Relaxed structures from a DFT study of interstitial H in amorphous Ga-Zn oxide (Ga:Zn = 1:2)

They can include metastable forms and reference structures, such as a clean host or a free molecule. Learned potentials proposed many of the starting structures, and made any amorphous part.

A periodic cell (Ga24HO84Zn48, charge +1), relaxed in r2SCAN:
157
Lattice="12.5407 0 0 0 12.5407 0 0 0 12.5407" pbc="T T T"
Zn 11.218 7.314 0.043
O 11.77 0.674 0.099
Zn 2.181 11.043 0.064
Ga 7.361 7.661 0.249
O 0.362 10.352 0.412
O 8.698 1.249 0.47
Zn 0.974 3.947 0.543
Ga 5.678 10.399 0.509
O 6.465 3.02 0.608
O 9.572 6.576 0.887
O 4.35 1.366 0.998
Ga 10.21 4.844 0.982
O 1.835 5.664 1.036
Ga 11.675 11.591 1.033
O 9.997 10.905 1.064
Zn 2.491 1.005 1.232
Zn 7.09 4.74 1.216
Ga 3.179 6.935 1.343
Zn 8.347 11.858 1.341
O 11.877 4.486 1.649
O 12.149 7.419 1.723
Zn 0.698 8.964 1.719
Zn 12.064 1.748 1.764
O 1.359 2.469 1.892
O 8.883 3.947 1.989
Ga 8.852 2.076 2.11
O 7.388 7.948 2.081
O 2.557 8.456 2.088
O 2.415 11.831 2.156
O 4.729 6.669 2.299
O 5.32 10.027 2.276
Zn 5.441 2.065 2.457
Ga 0.238 5.902 2.561
O 4.111 3.589 2.671
Zn 9.202 7.379 2.723
O 12.239 12.338 2.661
Ga 5.707 8.269 2.801
O 10.461 1.667 2.876
O 7.304 1.736 3.05
O 6.635 4.854 3.107
Zn 4.108 11.316 3.06
Ga 2.335 3.381 3.22
O 7.972 11.44 3.269
Ga 4.86 5.122 3.385
O 0.569 9.755 3.512
O 1.521 4.97 3.567
Ga 1.224 11.492 3.586
O 9.924 8.839 3.734
O 5.11 0.329 3.808
Ga 8.209 4.516 3.926
O 9.308 5.914 4.014
Zn 2.417 8.938 3.951
Ga 6.962 0.213 4.062
Ga 11.172 0.444 4.173
O 12.267 6.695 4.318
Zn 11.754 8.605 4.284
Ga 9.013 10.279 4.345
O 2.882 10.779 4.525
O 5.287 8.307 4.572
O 2.512 2.434 4.795
O 4.089 5.391 4.98
O 10.308 11.479 4.964
O 0.397 12.405 5.064
Zn 4.131 1.224 5.229
Zn 1.363 5.989 5.215
Zn 10.709 6.017 5.314
O 8.182 3.467 5.423
O 2.242 7.785 5.495
O 10.682 1.42 5.694
Zn 4.187 7.167 5.652
O 7.378 0.629 5.807
Zn 1.314 1.335 5.909
O 5.113 2.752 5.866
O 8.07 9.831 5.89
Zn 3.486 3.857 5.986
Zn 6.202 9.17 5.988
O 11.441 4.393 6.067
Ga 6.854 2.424 6.244
Zn 10.005 3.113 6.199
O 12.258 9.202 6.191
Zn 11.921 11.102 6.22
Zn 9.364 0.234 6.324
Zn 3.449 11.094 6.34
O 3.022 0.475 6.688
O 1.829 4.81 6.757
O 5.348 10.756 6.823
Ga 1.419 8.706 6.899
O 10.008 6.831 6.998
Zn 8.623 8.263 7.116
Ga 0.196 3.978 7.282
Zn 7.146 11.339 7.339
O 0.581 2.211 7.436
O 4.024 7.006 7.534
O 6.768 7.967 7.462
Zn 11.351 8.128 7.578
O 2.313 10.109 7.598
O 8.793 12.031 7.928
O 11.559 11.601 8.027
O 6.843 2.314 8.095
O 9.548 3.383 8.106
Zn 2.56 6.051 8.122
O 0.645 7.464 8.057
Zn 10.034 5.27 8.27
Zn 12.129 0.858 8.438
Ga 2.85 0.884 8.498
O 9.884 9.125 8.531
Ga 5.46 7.366 8.581
Zn 4.917 10.591 8.756
Ga 10.02 10.988 8.82
O 11.952 4.695 8.853
O 3.495 2.535 8.981
Ga 8.333 2.605 9.163
O 1.307 0.24 9.283
Zn 5.364 2.323 9.256
Zn 1.993 10.947 9.336
O 6.803 10.803 9.387
O 3.88 12.086 9.364
Zn 0.249 6.265 9.559
O 4.907 8.835 9.631
O 2.126 5.455 9.84
O 5.869 6.049 9.752
O 9.349 6.053 9.925
O 11.464 1.615 10.099
Zn 9.678 7.905 10.109
Zn 2.583 3.624 10.314
O 8.412 1.195 10.414
Zn 11.737 3.493 10.411
Zn 7.584 5.503 10.442
Zn 6.685 9.248 10.515
O 7.602 3.578 10.578
O 9.718 11.401 10.61
Zn 7.708 11.931 10.587
O 1.989 9.741 10.819
O 5.585 1.538 11.049
Zn 0.668 1.111 11.119
H 9.97 4.989 11.123
Zn 3.79 8.941 11.245
Zn 0.299 9.041 11.203
Zn 4.155 0.061 11.265
Zn 10.218 0.722 11.31
O 0.955 3.173 11.348
O 0.211 6.989 11.316
O 10.965 8.792 11.309
Zn 4.94 5.831 11.427
O 8.297 8.56 11.421
Zn 1.926 6.197 11.63
O 3.985 4.119 11.659
O 10.432 4.331 11.716
Ga 7.446 2.124 11.792
O 2.267 0.378 11.936
Zn 9.613 9.994 11.976
O 3.587 7.148 12.061
O 4.129 10.822 12.153
O 6.818 5.956 12.332
O 5.859 8.716 12.306
Ga 4.794 2.697 12.379
O 7.091 11.426 12.486

A periodic cell (Ga24HO84Zn48, charge +1), relaxed in HSE06:
157
Lattice="12.5407 0 0 0 12.5407 0 0 0 12.5407" pbc="T T T"
Zn 2.175 11.052 0.045
O 11.777 0.655 0.099
Zn 11.23 7.313 0.054
Ga 7.342 7.672 0.248
O 0.366 10.344 0.418
O 8.696 1.255 0.472
Ga 5.67 10.401 0.513
O 6.477 3.022 0.599
Zn 0.979 3.945 0.559
O 9.592 6.573 0.908
O 4.354 1.386 0.996
Ga 10.214 4.845 0.992
O 1.856 5.654 1.021
Ga 11.676 11.577 1.034
O 9.996 10.909 1.052
Zn 2.503 1.006 1.232
Zn 7.099 4.738 1.214
Ga 3.18 6.93 1.34
Zn 8.348 11.852 1.344
O 11.879 4.496 1.656
O 12.184 7.417 1.716
Zn 0.722 8.966 1.729
Zn 12.072 1.717 1.768
O 1.359 2.465 1.901
O 8.891 3.947 1.996
Ga 8.856 2.08 2.108
O 7.371 7.951 2.075
O 2.568 8.44 2.105
O 2.409 11.843 2.167
O 4.728 6.669 2.297
O 5.309 10.027 2.275
Zn 5.444 2.07 2.455
Ga 0.231 5.902 2.567
O 4.107 3.591 2.681
Zn 9.179 7.381 2.734
O 12.228 12.323 2.662
Ga 5.695 8.272 2.802
O 10.461 1.654 2.868
O 7.309 1.733 3.04
O 6.63 4.848 3.102
Zn 4.105 11.327 3.066
Ga 2.332 3.387 3.221
O 7.967 11.445 3.279
Ga 4.858 5.125 3.375
O 0.575 9.756 3.517
O 1.524 4.978 3.558
Ga 1.221 11.493 3.587
O 9.92 8.848 3.726
O 5.113 0.338 3.812
Ga 8.191 4.522 3.936
O 9.277 5.921 4.03
Zn 2.417 8.944 3.962
Ga 6.961 0.223 4.059
Ga 11.163 0.44 4.173
O 12.251 6.689 4.315
Zn 11.751 8.607 4.276
Ga 9.009 10.28 4.342
O 2.879 10.784 4.526
O 5.284 8.302 4.571
O 2.512 2.443 4.793
O 4.097 5.388 4.97
O 10.303 11.477 4.958
O 0.391 12.412 5.054
Zn 4.134 1.239 5.235
Zn 1.35 5.991 5.21
Zn 10.696 6.005 5.312
O 8.172 3.471 5.423
O 2.237 7.782 5.503
O 10.659 1.413 5.682
Zn 4.183 7.157 5.651
O 7.37 0.644 5.799
Zn 1.317 1.336 5.904
O 5.114 2.756 5.883
O 8.071 9.819 5.881
Zn 3.486 3.864 5.974
Zn 6.206 9.165 5.982
O 11.435 4.389 6.071
Zn 10.003 3.106 6.201
O 12.257 9.208 6.186
Zn 11.916 11.11 6.219
Zn 9.339 0.223 6.304
Ga 6.853 2.431 6.252
Zn 3.445 11.093 6.342
O 3.023 0.477 6.689
O 1.816 4.813 6.754
O 5.347 10.745 6.825
Ga 1.409 8.705 6.895
O 10.011 6.83 6.999
Zn 8.62 8.25 7.111
Ga 0.189 3.976 7.281
O 0.566 2.21 7.421
Zn 7.145 11.318 7.358
O 4.035 6.985 7.533
O 6.768 7.959 7.458
Zn 11.345 8.137 7.567
O 2.306 10.103 7.591
O 8.794 12.016 7.917
O 11.555 11.602 8.027
O 6.843 2.322 8.098
O 9.537 3.384 8.105
Zn 2.559 6.045 8.112
O 0.637 7.479 8.062
Zn 10.036 5.268 8.278
Zn 12.133 0.859 8.449
Ga 2.852 0.879 8.497
O 9.882 9.124 8.531
Ga 5.465 7.358 8.575
Zn 4.918 10.584 8.754
Ga 10.018 10.984 8.812
O 11.959 4.692 8.855
O 3.494 2.521 8.991
Ga 8.33 2.606 9.164
O 1.312 0.245 9.284
Zn 5.365 2.33 9.262
Zn 1.99 10.948 9.324
O 6.796 10.812 9.398
O 3.874 12.078 9.356
Zn 0.266 6.262 9.553
O 4.912 8.825 9.625
O 2.137 5.46 9.837
O 5.882 6.056 9.753
O 9.355 6.055 9.931
O 11.469 1.621 10.106
Zn 9.667 7.911 10.116
Zn 2.591 3.631 10.319
O 8.415 1.198 10.413
Zn 11.743 3.498 10.423
Zn 7.591 5.497 10.448
Zn 6.677 9.251 10.516
O 7.614 3.574 10.581
O 9.715 11.397 10.599
Zn 7.71 11.933 10.599
O 1.984 9.751 10.816
Zn 0.674 1.121 11.123
O 5.595 1.536 11.05
H 9.982 5.003 11.133
Zn 3.787 8.945 11.235
Zn 0.3 9.034 11.208
Zn 4.153 0.056 11.255
Zn 10.227 0.711 11.302
O 0.221 6.995 11.308
O 10.963 8.781 11.316
O 0.961 3.181 11.356
Zn 4.945 5.835 11.422
O 8.286 8.562 11.427
O 4.009 4.112 11.646
Zn 1.934 6.207 11.626
O 10.439 4.349 11.726
Ga 7.458 2.125 11.791
O 2.273 0.384 11.937
Zn 9.618 9.992 11.967
O 3.592 7.154 12.063
O 4.13 10.823 12.153
O 6.825 5.964 12.338
O 5.854 8.725 12.304
Ga 4.813 2.696 12.37
O 7.086 11.419 12.495

A periodic cell (Ga24O84Zn48), relaxed in r2SCAN:
156
Lattice="12.5407 0 0 0 12.5407 0 0 0 12.5407" pbc="T T T"
Zn 11.198 7.271 0.032
Zn 2.177 11.068 0.049
O 11.786 0.702 0.104
Ga 7.369 7.665 0.231
O 0.366 10.377 0.409
O 8.632 1.218 0.498
Zn 0.935 3.971 0.536
Ga 5.678 10.393 0.508
O 6.489 3.07 0.609
Ga 10.179 4.704 0.85
O 9.589 6.486 0.856
O 1.845 5.677 1.039
Ga 11.686 11.627 1.034
O 4.339 1.409 1.068
O 10.015 10.922 1.078
Zn 2.475 1.022 1.237
Zn 7.11 4.783 1.25
Ga 3.175 6.957 1.342
Zn 8.349 11.86 1.331
O 11.865 4.518 1.63
Zn 12.017 1.827 1.726
O 12.129 7.443 1.719
Zn 0.679 8.982 1.713
O 1.343 2.488 1.891
Ga 8.817 2.089 2.109
O 8.866 3.954 2.073
O 7.412 7.933 2.066
O 2.542 8.474 2.087
O 2.42 11.841 2.157
O 4.726 6.694 2.303
O 5.329 10.023 2.278
Zn 5.426 2.102 2.517
Ga 0.198 5.918 2.561
O 4.1 3.631 2.682
Zn 9.248 7.343 2.685
O 12.255 12.367 2.663
Ga 5.739 8.269 2.802
O 10.436 1.659 2.854
O 7.278 1.737 3.07
O 6.628 4.89 3.137
Zn 4.105 11.31 3.056
Ga 2.318 3.405 3.21
O 7.97 11.43 3.26
Ga 4.855 5.155 3.403
O 0.562 9.776 3.51
O 1.487 4.981 3.57
Ga 1.226 11.512 3.586
O 9.927 8.843 3.703
O 5.103 0.309 3.823
Ga 8.226 4.524 3.921
Zn 2.394 8.95 3.951
Ga 6.956 0.195 4.054
O 9.281 5.957 4.057
Ga 11.18 0.464 4.154
O 12.262 6.717 4.322
Zn 11.747 8.626 4.291
Ga 9.027 10.282 4.334
O 2.883 10.784 4.531
O 5.333 8.309 4.578
O 2.514 2.454 4.787
O 4.053 5.434 4.984
O 10.321 11.494 4.95
O 0.415 12.424 5.071
Zn 4.14 1.246 5.223
Zn 1.36 6.003 5.216
Zn 10.702 6.052 5.327
O 8.191 3.465 5.417
O 2.242 7.803 5.502
O 10.69 1.447 5.668
Zn 4.195 7.209 5.659
O 7.385 0.617 5.794
O 5.134 2.8 5.773
Zn 1.336 1.35 5.921
O 8.096 9.861 5.894
Zn 3.478 3.876 5.969
Zn 6.232 9.199 5.99
O 11.427 4.433 6.111
Ga 6.852 2.421 6.221
Zn 10.007 3.131 6.208
O 12.269 9.226 6.192
Zn 11.933 11.128 6.221
Zn 9.381 0.253 6.303
Zn 3.462 11.119 6.343
O 3.065 0.511 6.702
O 1.821 4.835 6.772
O 5.37 10.785 6.817
Ga 1.425 8.727 6.909
O 10.034 6.886 6.994
Zn 8.637 8.286 7.146
Ga 0.183 4.006 7.325
Zn 7.167 11.403 7.334
O 0.586 2.244 7.416
O 4.035 7.052 7.541
O 6.778 8.001 7.47
Zn 11.36 8.176 7.604
O 2.323 10.134 7.595
O 8.82 12.095 7.933
O 11.592 11.629 8.031
O 6.813 2.254 8.053
O 9.529 3.403 8.113
Zn 2.584 6.072 8.122
O 0.65 7.5 8.085
Zn 10.034 5.297 8.278
Zn 12.181 0.883 8.441
Ga 2.96 0.929 8.521
O 9.9 9.191 8.537
Ga 5.482 7.385 8.594
Zn 4.962 10.609 8.749
Ga 10.043 11.051 8.836
O 11.926 4.689 8.905
O 3.585 2.586 9.017
Ga 8.292 2.598 9.113
O 1.381 0.302 9.261
Zn 2.018 10.992 9.334
Zn 5.477 2.604 9.422
O 6.842 10.843 9.389
O 3.902 12.071 9.376
Zn 0.254 6.255 9.563
O 4.936 8.864 9.639
O 2.145 5.475 9.835
O 5.864 6.053 9.751
O 9.225 6.168 9.776
O 11.51 1.62 10.083
Zn 9.665 7.946 10.106
Zn 2.571 3.632 10.32
O 8.438 1.268 10.433
O 7.272 3.539 10.413
Zn 7.615 5.464 10.448
Zn 11.554 3.528 10.527
Zn 6.71 9.294 10.529
O 9.736 11.463 10.626
Zn 7.741 11.977 10.6
O 1.987 9.758 10.806
Zn 0.689 1.175 11.101
O 5.584 1.512 11.118
Zn 0.306 9.035 11.203
Zn 3.79 8.952 11.234
Zn 4.178 0.069 11.266
Zn 10.234 0.859 11.348
O 0.936 3.226 11.336
O 0.212 6.98 11.325
O 10.973 8.791 11.317
Zn 4.949 5.837 11.426
O 8.311 8.606 11.446
Zn 1.933 6.188 11.635
O 4.01 4.113 11.651
Ga 7.442 2.159 11.796
O 2.28 0.408 11.933
O 10.21 3.704 11.896
Zn 9.651 10.034 11.971
O 3.588 7.16 12.058
O 4.127 10.829 12.162
O 6.834 5.953 12.322
O 5.857 8.711 12.304
Ga 4.802 2.703 12.421
O 7.098 11.399 12.473

A periodic cell (Ga24HO84Zn48, charge -1), relaxed in r2SCAN:
157
Lattice="12.5407 0 0 0 12.5407 0 0 0 12.5407" pbc="T T T"
O 11.807 0.588 0.039
Zn 11.314 7.164 0.072
O 6.926 11.592 0.114
Ga 7.296 7.723 0.228
Zn 2.14 10.982 0.196
O 11.601 3.767 0.285
Zn 1.107 3.931 0.43
O 6.558 3.01 0.531
O 0.351 10.246 0.479
O 8.833 1.296 0.582
Ga 5.601 10.447 0.613
Ga 10.008 4.636 0.753
O 2.198 5.427 0.851
O 9.715 6.443 0.931
O 4.295 1.483 1.048
O 9.998 10.906 1.042
Ga 11.693 11.566 1.044
Zn 2.434 1.053 1.244
Zn 7.055 4.744 1.286
Ga 3.229 6.883 1.336
Zn 8.404 11.935 1.28
Zn 11.843 2.017 1.398
O 12.328 7.184 1.728
Zn 0.678 8.837 1.776
O 1.291 2.531 1.893
O 7.419 7.949 2.08
O 2.582 8.413 2.063
Ga 8.862 2.079 2.244
O 8.881 3.949 2.191
O 2.42 11.856 2.185
O 4.741 6.717 2.41
O 5.304 10.018 2.368
Zn 5.409 2.121 2.486
H 11.417 4.667 2.699
Zn 9.245 7.309 2.692
O 12.243 12.236 2.668
O 4.104 3.641 2.768
O 10.55 1.708 2.852
Ga 12.438 5.818 2.928
Ga 5.776 8.28 2.903
O 7.259 1.712 3.063
Zn 4.083 11.324 3.1
Ga 2.291 3.453 3.187
O 6.612 4.848 3.18
O 7.998 11.421 3.202
O 1.531 5.086 3.532
Ga 4.847 5.164 3.483
O 10.078 8.856 3.482
O 0.63 9.687 3.545
Ga 1.213 11.457 3.586
O 5.081 0.33 3.808
Zn 2.479 8.902 3.933
Ga 6.931 0.136 3.995
Ga 8.223 4.554 3.976
Ga 11.231 0.455 4.104
O 9.209 6.032 4.18
Ga 9.099 10.222 4.178
Zn 11.758 8.653 4.378
O 2.886 10.749 4.549
O 12.261 6.753 4.574
O 5.422 8.402 4.689
O 2.49 2.516 4.792
O 10.359 11.445 4.864
O 4.058 5.472 5.076
O 0.429 12.423 5.056
Zn 4.112 1.284 5.197
Zn 1.518 6.033 5.238
O 8.189 3.44 5.437
Zn 10.651 6.028 5.448
O 2.331 7.822 5.545
O 10.642 1.365 5.641
O 7.384 0.574 5.716
Zn 4.331 7.264 5.745
O 8.242 9.628 5.676
O 5.15 2.796 5.807
Zn 1.305 1.381 5.886
Zn 3.492 3.867 6.029
Zn 6.356 9.455 6.06
Zn 9.354 0.073 6.208
Ga 6.867 2.35 6.181
Zn 10.011 3.033 6.241
O 11.382 4.392 6.191
O 12.259 9.252 6.244
Zn 11.925 11.16 6.221
Zn 3.466 11.129 6.347
O 3.018 0.51 6.64
O 1.828 4.838 6.808
Ga 1.422 8.728 6.904
O 5.402 10.987 6.858
O 10.041 6.848 7.104
Zn 8.672 8.275 7.08
O 0.561 2.238 7.41
Ga 0.19 4.011 7.365
O 6.817 8.187 7.535
O 4.152 7.045 7.615
O 2.325 10.127 7.589
Zn 11.359 8.174 7.659
Zn 6.881 12.116 7.686
O 8.77 12.085 7.893
O 6.793 1.798 7.999
O 11.51 11.684 7.993
O 9.412 3.347 8.095
Zn 2.659 6.094 8.108
O 0.662 7.496 8.088
Zn 12.111 0.913 8.448
Zn 10.02 5.208 8.36
Ga 2.898 0.912 8.458
O 9.888 9.184 8.548
Ga 5.605 7.44 8.664
Zn 4.927 10.581 8.729
O 3.603 2.577 8.794
Ga 9.965 11.052 8.82
O 11.947 4.644 8.988
Ga 8.213 2.443 9.063
O 1.321 0.297 9.247
Zn 1.956 10.96 9.33
O 3.773 12.009 9.3
Zn 5.439 2.598 9.412
Zn 0.296 6.251 9.561
O 6.669 11.178 9.574
O 5.008 8.918 9.684
O 2.19 5.447 9.79
O 6.056 6.139 9.811
O 9.321 6.126 9.864
O 11.457 1.682 10.11
Zn 9.641 7.935 10.108
O 7.071 3.457 10.176
Zn 2.706 3.608 10.197
O 8.438 1.294 10.539
Zn 7.745 5.329 10.587
Zn 6.761 9.526 10.575
O 9.903 11.383 10.606
Zn 11.835 3.49 10.65
O 1.972 9.712 10.785
Zn 6.982 12.503 10.909
O 5.397 1.257 10.956
Zn 0.689 1.078 11.077
Zn 10.257 0.634 11.244
O 1.18 3.063 11.237
Zn 0.305 8.994 11.221
Zn 3.95 12.495 11.202
O 0.314 6.927 11.343
Zn 3.813 8.957 11.251
O 4.264 3.968 11.383
Zn 5.023 5.785 11.384
O 8.287 8.642 11.441
O 10.987 8.669 11.375
Zn 2.068 6.176 11.579
Ga 7.962 2.567 11.889
O 9.015 4.054 11.873
Zn 9.696 10.006 11.93
O 2.19 0.286 12.002
O 3.705 7.158 12.051
O 4.049 10.784 12.224
Ga 4.955 2.543 12.267
O 5.872 8.833 12.322
O 6.807 5.983 12.415

A periodic cell (Ga24HO84Zn48, charge -1), relaxed in HSE06:
157
Lattice="12.5407 0 0 0 12.5407 0 0 0 12.5407" pbc="T T T"
O 11.813 0.58 0.041
Zn 11.316 7.17 0.082
O 6.926 11.582 0.118
Ga 7.28 7.736 0.227
Zn 2.134 10.993 0.18
O 11.603 3.762 0.299
Zn 1.111 3.925 0.441
O 6.566 3.006 0.53
O 0.351 10.246 0.482
O 8.826 1.296 0.594
Ga 5.595 10.45 0.613
Ga 10.022 4.631 0.778
O 2.196 5.433 0.847
O 4.304 1.495 1.046
O 9.736 6.43 0.954
O 9.998 10.913 1.026
Ga 11.691 11.562 1.045
Zn 2.45 1.052 1.244
Zn 7.084 4.74 1.265
Ga 3.229 6.883 1.334
Zn 8.4 11.93 1.288
Zn 11.845 2.01 1.401
O 12.348 7.19 1.725
Zn 0.698 8.843 1.781
O 1.302 2.529 1.898
O 7.403 7.956 2.074
O 2.589 8.401 2.078
Ga 8.867 2.079 2.249
O 8.894 3.942 2.211
O 2.415 11.861 2.189
O 4.741 6.719 2.402
O 5.295 10.021 2.363
Zn 5.417 2.128 2.481
H 11.413 4.673 2.694
Zn 9.226 7.313 2.701
O 12.233 12.224 2.671
O 10.551 1.695 2.85
O 4.101 3.643 2.778
Ga 12.441 5.827 2.921
Ga 5.765 8.286 2.899
O 7.265 1.712 3.065
Zn 4.081 11.335 3.106
Ga 2.29 3.456 3.19
O 6.614 4.844 3.16
O 7.995 11.428 3.216
O 1.518 5.078 3.536
Ga 4.855 5.167 3.465
O 10.068 8.862 3.483
O 0.634 9.691 3.547
Ga 1.209 11.46 3.582
O 5.085 0.336 3.815
Zn 2.479 8.912 3.943
Ga 6.931 0.148 3.999
Ga 8.209 4.553 3.978
Ga 11.226 0.449 4.105
O 9.184 6.032 4.186
Ga 9.094 10.223 4.183
Zn 11.756 8.657 4.365
O 2.883 10.758 4.549
O 12.244 6.752 4.565
O 5.407 8.402 4.681
O 2.493 2.519 4.79
O 10.356 11.442 4.864
O 0.425 12.429 5.045
O 4.079 5.468 5.06
Zn 4.117 1.293 5.207
Zn 1.491 6.036 5.236
O 8.177 3.446 5.439
Zn 10.636 6.018 5.441
O 2.322 7.816 5.547
O 10.623 1.363 5.63
O 7.376 0.584 5.719
Zn 4.327 7.251 5.743
O 8.237 9.617 5.668
O 5.152 2.793 5.834
Zn 1.311 1.381 5.883
Zn 3.497 3.877 6.002
Zn 6.354 9.439 6.055
Zn 9.342 0.069 6.199
Ga 6.869 2.355 6.192
Zn 10.006 3.032 6.239
O 11.376 4.391 6.194
O 12.26 9.254 6.236
Zn 11.924 11.163 6.215
Zn 3.463 11.129 6.351
O 3.019 0.512 6.646
O 1.817 4.84 6.801
Ga 1.415 8.726 6.899
O 5.403 10.976 6.861
O 10.04 6.848 7.096
Zn 8.665 8.268 7.079
O 0.548 2.239 7.397
Ga 0.185 4.009 7.358
O 6.81 8.166 7.527
O 4.154 7.031 7.613
Zn 11.353 8.176 7.641
O 2.318 10.121 7.58
Zn 6.884 12.108 7.689
O 8.77 12.051 7.877
O 6.806 1.804 8.006
O 11.508 11.684 7.987
O 9.407 3.346 8.097
Zn 2.656 6.086 8.101
O 0.655 7.506 8.088
Zn 10.02 5.209 8.356
Ga 2.901 0.907 8.461
Zn 12.12 0.911 8.453
O 9.89 9.176 8.548
Ga 5.601 7.43 8.657
Zn 4.935 10.579 8.731
O 3.604 2.559 8.819
Ga 9.971 11.041 8.809
O 11.956 4.646 8.982
Ga 8.214 2.452 9.074
O 1.327 0.299 9.248
Zn 1.958 10.956 9.319
O 3.77 12.002 9.296
Zn 5.449 2.584 9.413
Zn 0.312 6.251 9.556
O 6.664 11.185 9.581
O 5.013 8.911 9.678
O 2.2 5.454 9.793
O 6.049 6.135 9.804
O 9.317 6.124 9.857
O 11.466 1.683 10.112
Zn 9.631 7.933 10.117
O 7.08 3.456 10.185
Zn 2.72 3.617 10.209
O 8.447 1.305 10.547
Zn 11.857 3.487 10.639
Zn 7.741 5.335 10.585
Zn 6.752 9.529 10.576
O 9.908 11.38 10.59
O 1.966 9.721 10.785
Zn 6.992 12.505 10.918
O 5.402 1.255 10.962
Zn 0.698 1.084 11.079
Zn 10.271 0.624 11.233
O 1.186 3.07 11.241
Zn 0.303 8.991 11.229
Zn 3.812 8.961 11.245
Zn 3.954 12.491 11.197
O 0.315 6.934 11.336
O 4.272 3.968 11.396
Zn 5.026 5.788 11.385
O 8.277 8.646 11.444
O 10.981 8.663 11.379
Zn 2.067 6.19 11.58
Ga 7.975 2.567 11.899
O 9.003 4.064 11.915
Zn 9.699 10.008 11.918
O 2.199 0.294 12.002
O 3.703 7.164 12.055
O 4.049 10.786 12.223
Ga 4.969 2.543 12.265
O 5.866 8.844 12.318
O 6.808 5.998 12.414

A periodic cell (Ga24O84Zn48), relaxed in r2SCAN:
156
Lattice="12.5407 0 0 0 12.5407 0 0 0 12.5407" pbc="T T T"
O 11.791 0.733 0.083
Zn 2.088 11.044 0.059
O 6.931 11.506 0.056
Ga 7.272 7.71 0.177
O 6.773 3.108 0.372
O 0.314 10.346 0.427
O 8.815 1.228 0.526
Zn 1.01 3.856 0.487
Ga 5.566 10.42 0.578
O 9.584 6.338 0.791
Ga 10.142 4.578 0.858
O 4.461 1.436 1.022
O 1.892 5.538 1.011
O 10.022 10.922 1.032
Ga 11.678 11.679 1.026
Zn 2.585 1.021 1.218
Zn 7.088 4.817 1.244
Zn 8.379 11.889 1.252
O 11.796 4.035 1.369
Ga 3.229 6.84 1.374
Zn 11.906 2.016 1.647
O 12.024 7.28 1.636
Zn 0.39 8.945 1.719
O 1.433 2.441 1.891
O 7.435 7.922 2.024
O 8.854 3.897 2.108
Ga 8.805 2.027 2.177
O 2.451 11.829 2.158
O 5.19 9.917 2.304
O 4.749 6.709 2.381
O 2.063 7.807 2.403
Zn 5.361 2.062 2.586
Ga 0.641 6.221 2.569
Zn 9.343 7.285 2.576
O 12.265 12.369 2.646
O 4.147 3.635 2.757
O 10.427 1.649 2.926
Ga 5.826 8.253 2.895
O 7.221 1.685 3.046
O 6.663 4.918 3.136
Zn 4.078 11.267 3.127
Ga 2.343 3.376 3.2
O 7.952 11.374 3.174
Ga 4.899 5.153 3.485
O 10.058 8.845 3.457
O 0.53 9.771 3.469
Ga 1.21 11.506 3.54
O 1.55 4.967 3.598
O 5.073 0.272 3.843
Ga 8.276 4.535 3.904
Ga 6.936 0.11 3.998
O 9.351 5.956 4.019
Zn 2.255 8.885 4.027
Ga 11.202 0.439 4.136
Ga 9.078 10.204 4.158
O 12.391 6.772 4.33
Zn 11.73 8.628 4.362
O 2.842 10.692 4.543
O 5.445 8.356 4.67
O 2.533 2.46 4.807
O 10.335 11.429 4.856
O 4.131 5.457 5.077
O 0.433 12.393 5.051
Zn 4.143 1.222 5.269
Zn 1.414 5.97 5.279
Zn 10.808 6.012 5.26
O 8.225 3.436 5.376
O 2.27 7.762 5.603
O 7.395 0.569 5.715
O 10.706 1.34 5.711
Zn 4.261 7.274 5.701
O 8.212 9.623 5.654
O 5.172 2.775 5.767
Zn 1.313 1.343 5.884
Zn 3.506 3.855 5.964
Ga 6.898 2.365 6.14
O 11.48 4.375 6.063
Zn 6.332 9.418 6.053
Zn 9.37 0.074 6.22
Zn 10.059 3.053 6.161
O 12.276 9.209 6.198
Zn 11.936 11.109 6.192
Zn 3.422 11.096 6.35
O 3.017 0.484 6.683
O 1.855 4.808 6.831
O 5.381 10.958 6.841
O 10.071 6.834 6.931
Zn 8.657 8.224 6.992
Ga 1.41 8.676 6.981
Ga 0.195 3.964 7.328
O 0.601 2.205 7.421
O 6.812 8.145 7.529
O 4.074 7.106 7.586
Zn 11.304 8.2 7.629
O 2.312 10.105 7.612
Zn 6.896 12.034 7.636
O 8.765 12.117 7.906
O 6.807 1.892 7.976
O 9.471 3.37 8.026
O 11.502 11.613 7.967
Zn 9.997 5.271 8.223
Zn 2.826 5.905 8.169
O 0.543 7.599 8.208
Zn 12.113 0.845 8.395
Ga 2.863 0.922 8.495
O 9.813 9.178 8.488
Ga 5.535 7.472 8.622
Zn 4.902 10.604 8.727
Ga 9.946 11.039 8.808
O 3.579 2.564 8.938
O 11.888 4.646 8.889
Ga 8.281 2.451 8.993
O 1.295 0.281 9.271
Zn 1.942 10.958 9.338
O 3.756 12.015 9.318
Zn 5.487 2.547 9.371
Zn 0.327 6.178 9.494
O 6.655 11.2 9.55
O 5.798 6.06 9.715
O 9.2 6.144 9.733
O 4.993 8.931 9.675
O 2.212 5.415 9.848
O 11.433 1.597 10.038
Zn 9.564 7.951 10.041
O 7.241 3.522 10.177
Zn 2.623 3.552 10.35
Zn 7.552 5.457 10.319
O 8.487 1.301 10.463
Zn 11.467 3.458 10.461
Zn 6.751 9.57 10.57
O 9.88 11.37 10.597
O 1.945 9.689 10.8
O 5.472 1.286 10.929
Zn 7.051 12.52 10.889
Zn 0.639 1.159 11.085
Zn 0.272 8.923 11.112
Zn 4 0.001 11.191
O 0.896 3.199 11.243
Zn 3.8 8.943 11.235
Zn 10.266 0.609 11.256
O 0.213 6.859 11.289
O 10.951 8.663 11.279
Zn 4.938 5.743 11.406
O 8.265 8.655 11.421
O 4.166 3.95 11.579
Zn 1.943 6.164 11.631
Ga 8.203 2.646 11.786
O 9.801 3.68 11.784
Zn 9.71 10 11.929
O 2.215 0.382 11.954
O 3.594 7.134 12.112
O 4.021 10.798 12.191
Ga 5.124 2.553 12.278
O 6.797 5.975 12.289
O 5.814 8.794 12.28
Zn 11.157 7.096 12.451
